Relaxed structures from a DFT study of these cases:
- tetrakis(ethylmethylamido)hafnium adsorbed on a full inhibitor layer of trimethoxy(propyl)silane (bound by Si(nPr)(OMe)3 → SiC6H15O3* + ½ H2; 1.9 per nm²) on bare Ru(0001)
- the reaction Hf(NEtMe)4 → C12H31HfN4* + H* (by C-H scission; Hf(NEtMe)4 = tetrakis(ethylmethylamido)hafnium) at a full inhibitor layer of trimethoxy(propyl)silane (bound by Si(nPr)(OMe)3 → SiC6H15O3* + ½ H2; 1.9 per nm²) on bare Ru(0001)
- the reaction Hf(NEtMe)4 → Hf(NEtMe)3* + NEtMe* (Hf(NEtMe)4 = tetrakis(ethylmethylamido)hafnium) at a full inhibitor layer of trimethoxy(propyl)silane (bound by Si(nPr)(OMe)3 → SiC6H15O3* + ½ H2; 1.9 per nm²) on bare Ru(0001)
- the reaction [C6H15O3Si]* + Hf(NEtMe)4 → NEtMe* + [C6H15O3Si]Hf(NEtMe)3* (Hf(NEtMe)4 = tetrakis(ethylmethylamido)hafnium) at a full inhibitor layer of trimethoxy(propyl)silane (bound by Si(nPr)(OMe)3 → SiC6H15O3* + ½ H2; 1.9 per nm²) on bare Ru(0001)
- tetrakis(ethylmethylamido)hafnium adsorbed on a full inhibitor layer of trimethoxy(propyl)silane (bound by Si(nPr)(OMe)3 → SiC6H15O3* + ½ H2; 1.9 per nm²), less one molecule per cell, on bare Ru(0001)
- the reaction Hf(NEtMe)4 → C12H31HfN4* + H* (by C-H scission; Hf(NEtMe)4 = tetrakis(ethylmethylamido)hafnium) at a full inhibitor layer of trimethoxy(propyl)silane (bound by Si(nPr)(OMe)3 → SiC6H15O3* + ½ H2; 1.9 per nm²), less one molecule per cell, on bare Ru(0001)

They can include metastable forms and reference structures, such as a clean host or a free molecule. Learned potentials proposed many of the starting structures, and made any amorphous part.

A slab (C18H45O9Ru100Si3), relaxed in r2SCAN+rVV10 with the first 50 atoms held:
175
Lattice="13.485 0 0 -6.7425 11.6784 0 0 0 27.5" pbc="T T F"
Ru 0 1.557 6
Ru 2.697 1.557 6
Ru 5.394 1.557 6
Ru 8.091 1.557 6
Ru 10.788 1.557 6
Ru -1.349 3.893 6
Ru 1.348 3.893 6
Ru 4.045 3.893 6
Ru 6.742 3.893 6
Ru 9.439 3.893 6
Ru -2.697 6.229 6
Ru 0 6.229 6
Ru 2.697 6.229 6
Ru 5.394 6.229 6
Ru 8.091 6.229 6
Ru -4.046 8.564 6
Ru -1.349 8.564 6
Ru 1.348 8.564 6
Ru 4.045 8.564 6
Ru 6.742 8.564 6
Ru -5.394 10.9 6
Ru -2.697 10.9 6
Ru 0 10.9 6
Ru 2.697 10.9 6
Ru 5.394 10.9 6
Ru 1.348 0.779 8.126
Ru 4.045 0.779 8.126
Ru 6.742 0.779 8.126
Ru 9.439 0.779 8.126
Ru 12.136 0.779 8.126
Ru 0 3.114 8.126
Ru 2.697 3.114 8.126
Ru 5.394 3.114 8.126
Ru 8.091 3.114 8.126
Ru 10.788 3.114 8.126
Ru -1.349 5.45 8.126
Ru 1.348 5.45 8.126
Ru 4.045 5.45 8.126
Ru 6.742 5.45 8.126
Ru 9.439 5.45 8.126
Ru -2.697 7.786 8.126
Ru 0 7.786 8.126
Ru 2.697 7.786 8.126
Ru 5.394 7.786 8.126
Ru 8.091 7.786 8.126
Ru -4.046 10.121 8.126
Ru -1.349 10.121 8.126
Ru 1.348 10.121 8.126
Ru 4.045 10.121 8.126
Ru 6.742 10.121 8.126
Ru 8.103 1.55 10.233
Ru 10.782 1.55 10.243
Ru 4.045 3.891 10.243
Ru -2.694 6.223 10.243
Ru 5.389 6.23 10.247
Ru 8.09 6.24 10.247
Ru -1.344 8.573 10.24
Ru 0 1.55 10.255
Ru 2.69 1.556 10.251
Ru 5.388 1.556 10.255
Ru -1.345 3.891 10.253
Ru 1.345 3.898 10.266
Ru 6.735 3.893 10.259
Ru 9.449 3.895 10.252
Ru -0.001 6.222 10.252
Ru 2.694 6.224 10.256
Ru -4.056 8.569 10.264
Ru 1.345 8.557 10.251
Ru 4.041 8.564 10.251
Ru 6.748 8.564 10.253
Ru -5.389 10.898 10.267
Ru -2.694 10.9 10.251
Ru 0.002 10.899 10.26
Ru 2.695 10.911 10.264
Ru 5.391 10.905 10.259
Ru 1.356 0.796 12.286
Ru 4.038 0.801 12.297
Ru 6.748 0.794 12.319
Ru 12.094 0.777 12.283
Ru -0.006 3.079 12.338
Ru 2.733 3.092 12.288
Ru 5.345 3.128 12.297
Ru 8.102 3.14 12.299
Ru 10.782 3.1 12.285
Ru 4.061 5.442 12.289
Ru 6.725 5.435 12.298
Ru 9.433 5.438 12.271
Ru -1.375 5.465 12.349
Ru 1.376 5.462 12.342
Ru -2.677 7.789 12.275
Ru -0.013 7.805 12.273
Ru 2.73 7.783 12.283
Ru 5.343 7.789 12.279
Ru -4.009 10.129 12.343
Ru -1.338 10.122 12.279
Ru 1.354 10.069 12.342
Ru 4.047 10.131 12.284
Ru 6.718 10.133 12.339
Ru 9.397 0.798 12.426
Ru 8.078 7.751 12.362
H 7.008 0.868 14.161
C 8.163 1.089 14.237
H 7.951 3.338 14.232
H 6.754 5.732 14.389
H -2.51 7.563 14.411
C -1.535 5.619 14.51
C 8.015 7.5 14.55
O -0.058 3.147 14.606
O -4.017 9.972 14.587
O 6.81 10.139 14.581
O 1.327 5.486 14.654
H 5.868 7.214 14.728
H -0.795 7.65 14.735
H 2.855 8.373 14.736
O 1.517 9.947 14.665
H 1.413 1.71 14.803
H -2.432 5.044 14.78
H 8.932 6.96 14.826
C 8.191 2.471 14.92
H 3.298 5.968 14.916
H 5.135 11.271 14.908
H 3.385 0.211 15.013
H 10.35 2.646 14.967
C 6.802 6.686 14.982
C -1.689 7.059 14.982
Si -0.08 4.733 15.122
Si 8.084 9.22 15.129
H -2.146 10.602 15.147
H 1.187 7.989 15.228
H 4.909 9.54 15.171
C 0.519 2.054 15.337
H 2.912 4.278 15.283
C 1.974 8.741 15.284
C 5.601 10.374 15.316
C -3.189 10.86 15.347
H -0.211 1.245 15.371
C 2.557 5.309 15.378
Si 1.668 11.407 15.44
H 7.348 2.547 15.622
C 9.49 2.83 15.624
H 9.489 3.886 15.907
O 3.089 11.338 16.249
H 0.795 2.374 16.343
H 2.254 8.921 16.326
H 2.4 5.568 16.427
C 6.75 6.245 16.444
H 5.835 10.502 16.374
H -3.418 10.767 16.41
H 9.629 2.239 16.533
C -2.026 7.241 16.461
H 5.917 5.556 16.61
O 0.467 11.531 16.562
H 7.673 5.729 16.725
H -2.896 6.636 16.731
H -2.26 8.285 16.683
O -5.491 9.536 16.745
H -0.311 9.609 16.701
O 0.115 4.648 16.764
H -1.188 6.934 17.093
H 6.622 7.101 17.11
H -1.15 3.074 17.301
C -0.035 10.458 17.334
C -0.884 4.093 17.605
H -1.793 4.699 17.596
H 8.82 7.815 17.581
C 3.305 11.554 17.628
H 10.919 0.524 17.754
C -4.889 8.856 17.824
H -0.928 10.802 17.861
H 9.184 0.345 18.108
H -3.957 9.35 18.119
H 0.695 10.117 18.078
H 3.51 10.6 18.125
H -0.488 4.063 18.621
H 7.913 8.876 18.676

A slab (C30H77HfN4O9Ru100Si3), relaxed in r2SCAN+rVV10 with the first 50 atoms held:
224
Lattice="13.485 0 0 -6.7425 11.6784 0 0 0 32.5" pbc="T T F"
Ru 0 1.557 6
Ru 2.697 1.557 6
Ru 5.394 1.557 6
Ru 8.091 1.557 6
Ru 10.788 1.557 6
Ru -1.349 3.893 6
Ru 1.348 3.893 6
Ru 4.045 3.893 6
Ru 6.742 3.893 6
Ru 9.439 3.893 6
Ru -2.697 6.229 6
Ru 0 6.229 6
Ru 2.697 6.229 6
Ru 5.394 6.229 6
Ru 8.091 6.229 6
Ru -4.046 8.564 6
Ru -1.349 8.564 6
Ru 1.348 8.564 6
Ru 4.045 8.564 6
Ru 6.742 8.564 6
Ru -5.394 10.9 6
Ru -2.697 10.9 6
Ru 0 10.9 6
Ru 2.697 10.9 6
Ru 5.394 10.9 6
Ru 1.348 0.779 8.126
Ru 4.045 0.779 8.126
Ru 6.742 0.779 8.126
Ru 9.439 0.779 8.126
Ru 12.136 0.779 8.126
Ru 0 3.114 8.126
Ru 2.697 3.114 8.126
Ru 5.394 3.114 8.126
Ru 8.091 3.114 8.126
Ru 10.788 3.114 8.126
Ru -1.349 5.45 8.126
Ru 1.348 5.45 8.126
Ru 4.045 5.45 8.126
Ru 6.742 5.45 8.126
Ru 9.439 5.45 8.126
Ru -2.697 7.786 8.126
Ru 0 7.786 8.126
Ru 2.697 7.786 8.126
Ru 5.394 7.786 8.126
Ru 8.091 7.786 8.126
Ru -4.046 10.121 8.126
Ru -1.349 10.121 8.126
Ru 1.348 10.121 8.126
Ru 4.045 10.121 8.126
Ru 6.742 10.121 8.126
Ru 0.007 1.555 10.244
Ru 2.679 1.56 10.229
Ru 4.046 3.884 10.24
Ru -2.687 6.224 10.248
Ru 0 6.227 10.246
Ru 5.395 6.229 10.245
Ru -1.347 8.565 10.238
Ru 4.049 8.566 10.236
Ru 8.081 1.549 10.256
Ru 5.415 1.56 10.26
Ru 10.783 1.556 10.252
Ru -1.348 3.895 10.255
Ru 1.328 3.899 10.251
Ru 6.731 3.883 10.266
Ru 9.445 3.897 10.256
Ru 2.685 6.224 10.254
Ru 8.089 6.237 10.262
Ru -4.059 8.559 10.266
Ru 1.344 8.567 10.257
Ru 6.749 8.563 10.26
Ru -5.395 10.897 10.26
Ru -2.69 10.89 10.251
Ru 0.003 10.91 10.265
Ru 2.692 10.896 10.253
Ru 5.392 10.896 10.257
Ru 4.042 0.751 12.248
Ru 1.351 0.787 12.272
Ru 9.481 0.794 12.297
Ru 12.115 0.771 12.272
Ru -0.008 3.103 12.336
Ru 2.73 3.13 12.321
Ru 8.116 3.126 12.296
Ru 10.76 3.094 12.275
Ru 6.745 5.426 12.299
Ru 9.428 5.43 12.28
Ru 1.342 5.469 12.293
Ru 4.029 5.494 12.282
Ru -2.667 7.79 12.276
Ru -0.004 7.778 12.284
Ru 2.712 7.767 12.286
Ru 5.349 7.787 12.283
Ru -4.012 10.11 12.328
Ru -1.344 10.099 12.278
Ru 1.351 10.096 12.348
Ru 4.047 10.126 12.28
Ru 6.718 10.13 12.339
Ru 6.8 0.802 12.42
Ru 5.305 3.116 12.366
Ru -1.351 5.465 12.429
Ru 8.072 7.741 12.385
N 3.907 3.027 14.082
H 3.98 0.908 14.258
H -0.49 0.881 14.522
H 4.092 5.115 14.475
C 6.942 0.884 14.637
H 1.615 1.636 14.555
H -2.751 5.06 14.638
C -1.746 5.526 14.61
H 6.825 5.707 14.557
C 8.014 7.511 14.594
H 2.159 8.085 14.648
O -4.017 10.038 14.575
O 6.831 10.163 14.63
H 5.97 0.375 14.75
O -0.413 2.912 14.692
H 5.871 7.165 14.741
H -2.603 7.491 14.72
H -1.972 9.986 14.733
O 1.375 9.969 14.676
H 6.221 2.911 14.784
H 8.812 2.96 14.767
H 1.114 6.377 14.79
C 3.719 1.806 14.87
H 8.933 6.966 14.852
H 4.893 10.755 14.91
C 3.919 4.159 14.998
H -0.902 7.48 15.033
C 6.813 6.697 15.071
Si 8.118 9.239 15.135
H 3.3 9.344 15.119
H 11.518 1.61 15.209
C -0.875 1.65 15.203
C -1.819 6.916 15.242
C 2.272 9.006 15.228
C 2.314 1.604 15.4
C 6.848 2.237 15.374
Si -0.677 4.34 15.435
C -2.847 10.138 15.381
C 5.651 10.172 15.438
H 2.964 4.244 15.524
Si 1.275 11.403 15.523
H 5.279 9.154 15.585
H 4.446 1.784 15.693
C 8.162 2.943 15.656
H 4.727 4.049 15.74
O 9.544 0.214 15.917
H 2.209 0.644 15.91
C 1.286 6.196 15.859
H -2.793 11.12 15.853
H 7.985 3.979 15.958
H 2.355 6.181 16.05
H 2.021 2.393 16.098
H -0.455 1.474 16.195
O 0.735 4.904 16.206
H -2.849 9.374 16.155
H 6.338 2.096 16.344
H 2.038 8.831 16.285
H 8.715 2.435 16.447
H 5.886 10.615 16.407
H 0.808 6.967 16.466
H -0.435 9.351 16.454
H 10.295 3.924 16.569
C 6.738 6.426 16.573
C -2.107 6.899 16.741
H 5.949 5.705 16.799
O -5.389 9.616 16.754
H 7.681 6.015 16.946
O -1.172 3.832 17.022
H -3.048 6.384 16.955
O 0.729 10.974 17.034
H 6.529 7.343 17.133
H 11.124 0.366 17.191
H -2.159 7.896 17.184
C 3.36 11.66 17.196
H -1.322 6.361 17.281
C -0.271 10.025 17.303
C 10.947 3.572 17.366
H 3.397 10.593 17.439
H 10.798 2.502 17.502
H 3.717 5.721 17.462
H -1.22 10.517 17.547
H 8.863 7.9 17.65
H 3.256 4.065 17.812
H 3.647 1.761 17.908
C -4.859 8.944 17.869
H 9.531 0.484 17.983
H 0.583 0.555 18.061
H -3.945 9.441 18.215
H 0.029 9.422 18.169
H 10.721 4.103 18.292
C 3.403 5.049 18.278
H 2.813 0.293 18.418
H -0.775 1.633 18.38
Hf 0.534 4.309 18.409
H 2.561 7.555 18.677
H 7.895 8.966 18.683
C 3.288 1.209 18.779
C 0.195 1.307 18.761
H 5.398 4.427 18.824
N 2.134 5.488 18.847
N 1.093 2.439 18.926
C 4.557 4.956 19.276
H -0.853 6.914 19.323
H 4.154 0.925 19.381
C 2.213 6.816 19.418
C 2.327 2.057 19.608
H 4.911 5.947 19.565
H 0.019 0.808 19.726
N -0.804 4.867 19.824
H 1.237 7.138 19.781
H 2.835 2.965 19.934
H -2.374 6.282 19.947
C -1.279 6.218 20.049
H 4.259 4.426 20.182
H 2.903 6.86 20.27
H -1.315 2.912 20.373
H 2.06 1.508 20.525
C -1.348 3.922 20.795
H 11.073 4.148 20.965
H -1.015 6.593 21.046
H 0.443 3.634 21.96
C -0.597 3.923 22.123
H -0.605 4.912 22.585
H -1.048 3.219 22.826

A slab (C30H77HfN4O9Ru100Si3), relaxed in r2SCAN+rVV10 with the first 50 atoms held:
224
Lattice="13.485 0 0 -6.7425 11.6784 0 0 0 32.5" pbc="T T F"
Ru 0 1.557 6
Ru 2.697 1.557 6
Ru 5.394 1.557 6
Ru 8.091 1.557 6
Ru 10.788 1.557 6
Ru -1.349 3.893 6
Ru 1.348 3.893 6
Ru 4.045 3.893 6
Ru 6.742 3.893 6
Ru 9.439 3.893 6
Ru -2.697 6.229 6
Ru 0 6.229 6
Ru 2.697 6.229 6
Ru 5.394 6.229 6
Ru 8.091 6.229 6
Ru -4.046 8.564 6
Ru -1.349 8.564 6
Ru 1.348 8.564 6
Ru 4.045 8.564 6
Ru 6.742 8.564 6
Ru -5.394 10.9 6
Ru -2.697 10.9 6
Ru 0 10.9 6
Ru 2.697 10.9 6
Ru 5.394 10.9 6
Ru 1.348 0.779 8.126
Ru 4.045 0.779 8.126
Ru 6.742 0.779 8.126
Ru 9.439 0.779 8.126
Ru 12.136 0.779 8.126
Ru 0 3.114 8.126
Ru 2.697 3.114 8.126
Ru 5.394 3.114 8.126
Ru 8.091 3.114 8.126
Ru 10.788 3.114 8.126
Ru -1.349 5.45 8.126
Ru 1.348 5.45 8.126
Ru 4.045 5.45 8.126
Ru 6.742 5.45 8.126
Ru 9.439 5.45 8.126
Ru -2.697 7.786 8.126
Ru 0 7.786 8.126
Ru 2.697 7.786 8.126
Ru 5.394 7.786 8.126
Ru 8.091 7.786 8.126
Ru -4.046 10.121 8.126
Ru -1.349 10.121 8.126
Ru 1.348 10.121 8.126
Ru 4.045 10.121 8.126
Ru 6.742 10.121 8.126
Ru 8.081 1.55 10.247
Ru 0.01 1.554 10.24
Ru 2.681 1.564 10.236
Ru 10.78 1.557 10.248
Ru 4.042 3.884 10.239
Ru 0 6.225 10.244
Ru 5.397 6.23 10.244
Ru -1.347 8.563 10.243
Ru 4.047 8.564 10.236
Ru 2.69 10.899 10.245
Ru 5.41 1.556 10.253
Ru -1.347 3.897 10.253
Ru 1.332 3.895 10.265
Ru 6.73 3.887 10.261
Ru 9.441 3.896 10.265
Ru -2.684 6.225 10.251
Ru 2.685 6.223 10.254
Ru 8.091 6.237 10.269
Ru -4.057 8.559 10.271
Ru 1.343 8.562 10.254
Ru 6.751 8.565 10.261
Ru -5.393 10.899 10.261
Ru -2.692 10.891 10.255
Ru 0 10.903 10.262
Ru 5.392 10.896 10.253
Ru 1.35 0.796 12.276
Ru 4.043 0.751 12.254
Ru 9.488 0.79 12.285
Ru 12.114 0.769 12.264
Ru -0.013 3.096 12.332
Ru 5.301 3.109 12.339
Ru 8.095 3.126 12.306
Ru 10.77 3.082 12.272
Ru 6.736 5.443 12.293
Ru 9.443 5.446 12.291
Ru 1.331 5.471 12.297
Ru 4.033 5.497 12.278
Ru -2.661 7.801 12.284
Ru -0.007 7.777 12.288
Ru 2.714 7.767 12.286
Ru 5.352 7.787 12.281
Ru -4.018 10.119 12.336
Ru -1.344 10.106 12.285
Ru 1.355 10.094 12.337
Ru 4.042 10.13 12.273
Ru 6.714 10.137 12.337
Ru 6.795 0.785 12.397
Ru 2.738 3.149 12.352
Ru -1.367 5.458 12.436
Ru 8.068 7.754 12.395
N 4.019 3.096 14.105
H 3.971 0.994 14.332
H 7.242 3.203 14.314
H 4.058 5.199 14.515
H 10.347 5.153 14.53
C -2.082 5.503 14.53
H -0.286 0.852 14.631
C 7.091 1.048 14.573
H 6.875 5.761 14.632
H -2.587 7.596 14.637
C 7.996 7.593 14.614
O -4.076 10.132 14.592
O 1.577 10.056 14.606
O 6.733 10.176 14.613
H 1.687 1.861 14.669
O -0.622 2.865 14.68
H 5.862 7.183 14.714
H 2.665 8.316 14.73
H 6.029 1.01 14.835
H -2.12 10.707 14.766
H 4.767 10.722 14.82
C 3.796 1.912 14.935
H 8.737 2.43 14.855
H 8.922 7.071 14.878
C 7.65 2.411 14.992
C 4.325 4.231 14.979
H 1.832 4.528 15.043
H 1.29 6.207 15.064
C 6.807 6.766 15.1
H -0.967 7.258 15.139
H 0.931 8.181 15.134
Si 8.062 9.325 15.149
H 5.391 4.267 15.212
C -1.988 6.87 15.218
C 1.821 8.804 15.239
H 11.613 1.315 15.284
C -0.81 1.567 15.27
Si -1.08 4.271 15.367
C 5.519 10.151 15.376
C -2.909 10.301 15.405
C 2.394 1.816 15.505
H 5.153 9.126 15.495
Si 1.083 11.356 15.508
H 4.541 1.867 15.743
C 1.453 5.324 15.684
H -2.559 9.35 15.799
H 3.777 4.171 15.928
H 2.247 0.873 16.037
H 2.162 2.635 16.192
H -3.126 10.988 16.226
H -0.38 1.536 16.273
O 0.203 4.901 16.269
H 2.051 8.942 16.298
O 9.127 0.229 16.375
H 10.231 2.45 16.381
C 7.307 2.852 16.418
H 5.708 10.599 16.354
H 2.141 5.541 16.502
H 6.238 2.751 16.617
H 7.565 3.901 16.584
C 6.681 6.583 16.613
O 0.068 10.606 16.591
C -2.443 6.894 16.675
H -3.445 6.47 16.784
O -5.491 9.738 16.755
O -1.699 3.735 16.91
H 9.745 4.097 16.855
H 5.868 5.894 16.865
H 7.603 6.176 17.04
C 10.429 3.275 17.064
H 6.479 7.537 17.109
H -2.451 7.902 17.095
H 3.604 10.392 17.116
H 5.527 0.437 17.231
H 7.84 2.242 17.153
H 0.483 7.253 17.181
H -1.761 6.32 17.308
C 2.982 11.225 17.457
C -0.583 11.312 17.625
H 3.707 2.937 17.846
H 8.737 8.1 17.805
C -4.899 9.178 17.901
H 10.366 0.249 17.998
H 1.192 0.978 18.055
H 10.309 2.942 18.092
H -3.928 9.646 18.105
C 0.728 7.381 18.233
H -1.216 10.61 18.176
H 2.233 10.828 18.152
H 6.872 0.083 18.328
H 1.769 7.733 18.298
Hf -0.25 4.35 18.432
H -0.422 1.528 18.504
H 3.387 1.37 18.594
H 0.087 8.189 18.608
C 0.635 1.557 18.8
C 3.555 2.429 18.799
H 7.932 9.359 18.758
N 1.095 2.934 18.92
N 0.553 6.139 18.955
H -2.842 5.623 19.074
H 4.477 2.514 19.38
C 2.393 3.05 19.569
H 2.602 4.111 19.728
H 0.708 1.032 19.763
N -1.657 4.089 19.904
H 9.72 4.346 19.874
C -2.836 4.937 19.926
C 0.914 6.252 20.366
H 1.959 6.593 20.445
H 2.335 2.582 20.566
H -0.862 2.392 20.805
H 0.888 5.252 20.816
H -2.9 5.557 20.829
H 0.067 8.203 20.838
H 10.873 2.536 20.948
C -1.669 3.109 20.977
H -1.025 6.838 21.113
C 0.011 7.171 21.184
H 0.306 7.158 22.235
C -1.498 3.703 22.375
H -0.556 4.25 22.446
H -2.307 4.389 22.628
H -1.491 2.91 23.126

A slab (C18H45O9Ru100Si3), relaxed in r2SCAN+rVV10 with the first 50 atoms held:
175
Lattice="13.485 0 0 -6.7425 11.6784 0 0 0 27.5" pbc="T T F"
Ru 0 1.557 6
Ru 2.697 1.557 6
Ru 5.394 1.557 6
Ru 8.091 1.557 6
Ru 10.788 1.557 6
Ru -1.349 3.893 6
Ru 1.348 3.893 6
Ru 4.045 3.893 6
Ru 6.742 3.893 6
Ru 9.439 3.893 6
Ru -2.697 6.229 6
Ru 0 6.229 6
Ru 2.697 6.229 6
Ru 5.394 6.229 6
Ru 8.091 6.229 6
Ru -4.046 8.564 6
Ru -1.349 8.564 6
Ru 1.348 8.564 6
Ru 4.045 8.564 6
Ru 6.742 8.564 6
Ru -5.394 10.9 6
Ru -2.697 10.9 6
Ru 0 10.9 6
Ru 2.697 10.9 6
Ru 5.394 10.9 6
Ru 1.348 0.779 8.126
Ru 4.045 0.779 8.126
Ru 6.742 0.779 8.126
Ru 9.439 0.779 8.126
Ru 12.136 0.779 8.126
Ru 0 3.114 8.126
Ru 2.697 3.114 8.126
Ru 5.394 3.114 8.126
Ru 8.091 3.114 8.126
Ru 10.788 3.114 8.126
Ru -1.349 5.45 8.126
Ru 1.348 5.45 8.126
Ru 4.045 5.45 8.126
Ru 6.742 5.45 8.126
Ru 9.439 5.45 8.126
Ru -2.697 7.786 8.126
Ru 0 7.786 8.126
Ru 2.697 7.786 8.126
Ru 5.394 7.786 8.126
Ru 8.091 7.786 8.126
Ru -4.046 10.121 8.126
Ru -1.349 10.121 8.126
Ru 1.348 10.121 8.126
Ru 4.045 10.121 8.126
Ru 6.742 10.121 8.126
Ru 8.082 1.548 10.242
Ru 0.004 1.553 10.249
Ru 2.691 1.558 10.247
Ru -1.347 3.889 10.249
Ru 4.042 3.894 10.247
Ru -2.697 6.223 10.247
Ru 5.393 6.228 10.247
Ru -1.347 8.572 10.24
Ru 5.403 1.552 10.255
Ru 10.784 1.558 10.251
Ru 1.344 3.899 10.264
Ru 6.736 3.895 10.255
Ru 9.443 3.901 10.261
Ru -0.001 6.224 10.252
Ru 2.694 6.229 10.255
Ru 8.091 6.238 10.253
Ru -4.055 8.566 10.268
Ru 1.35 8.562 10.258
Ru 4.042 8.56 10.251
Ru 6.749 8.565 10.259
Ru -5.392 10.898 10.267
Ru -2.691 10.897 10.253
Ru -0.002 10.905 10.254
Ru 2.689 10.901 10.259
Ru 5.393 10.902 10.255
Ru 1.366 0.798 12.28
Ru 4.035 0.8 12.29
Ru 9.486 0.779 12.283
Ru 12.102 0.783 12.28
Ru -0.005 3.082 12.338
Ru 2.731 3.096 12.284
Ru 5.34 3.135 12.289
Ru 8.103 3.119 12.308
Ru 10.78 3.092 12.283
Ru 4.056 5.441 12.29
Ru 6.725 5.43 12.298
Ru 9.431 5.44 12.284
Ru -1.379 5.462 12.347
Ru 1.377 5.464 12.345
Ru -2.682 7.794 12.283
Ru -0.008 7.801 12.268
Ru 2.73 7.792 12.287
Ru 5.351 7.781 12.287
Ru -4.019 10.132 12.344
Ru -1.35 10.132 12.279
Ru 1.35 10.106 12.346
Ru 4.033 10.126 12.285
Ru 6.705 10.146 12.337
Ru 6.758 0.794 12.391
Ru 8.073 7.756 12.372
H 7.606 3.234 14.16
H -2.459 7.602 14.407
C 6.991 1.139 14.544
C -1.535 5.63 14.509
H 6.658 5.83 14.498
O -0.078 3.132 14.607
O 1.322 5.475 14.646
H 5.779 7.353 14.587
H -0.71 7.637 14.615
C 7.941 7.582 14.561
O 1.154 9.991 14.613
O -4.081 10.053 14.593
O 6.734 10.208 14.589
H 1.556 7.981 14.678
H 3.222 0.353 14.835
H 0.499 1.181 14.82
H 5.941 1.317 14.825
H -2.449 5.095 14.811
H 8.884 2.171 14.858
C 7.812 2.38 14.888
H 8.83 7.02 14.882
C -1.613 7.091 14.939
H 3.178 6.257 15.009
C 6.677 6.837 14.983
H 5.243 11.551 15.046
Si -0.086 4.727 15.116
Si 8.02 9.302 15.13
H 4.759 9.85 15.084
H 1.762 2.362 15.224
H 3.067 4.505 15.244
C 0.694 2.142 15.306
C 1.687 8.86 15.316
C 5.564 10.548 15.34
H -2.313 10.806 15.312
C -3.372 11.062 15.328
C 2.546 5.454 15.4
H 2.754 9.003 15.505
Si 0.81 11.364 15.496
C 7.453 3.044 16.215
H 6.4 3.34 16.227
H 1.143 8.715 16.255
O 8.897 0.083 16.357
H 0.392 2.102 16.354
H 8.06 3.938 16.378
C -1.828 7.361 16.427
H 5.795 10.51 16.406
H -3.744 11.106 16.354
H 2.325 5.607 16.457
C 6.464 6.61 16.481
H -1.914 8.435 16.614
O -0.304 10.756 16.56
H 5.586 5.98 16.653
O 0.107 4.628 16.755
H -2.738 6.867 16.778
O -5.548 9.607 16.751
H 7.326 6.108 16.926
H 7.631 2.354 17.044
H -0.988 6.981 17.013
H 6.313 7.556 17.005
H -1.449 3.267 17.092
H 5.326 0.736 17.155
H 3.534 10.593 17.354
H 8.791 7.881 17.543
C 2.605 11.138 17.543
C -0.919 4.095 17.578
C -0.876 11.558 17.576
H -1.652 4.866 17.831
C -4.819 8.943 17.764
H -3.825 9.388 17.885
H 1.868 10.435 17.944
H -1.579 10.943 18.142
H 9.545 0.227 18.297
H 6.627 0.262 18.266
H -0.463 3.726 18.498
H 8.12 9.044 18.704
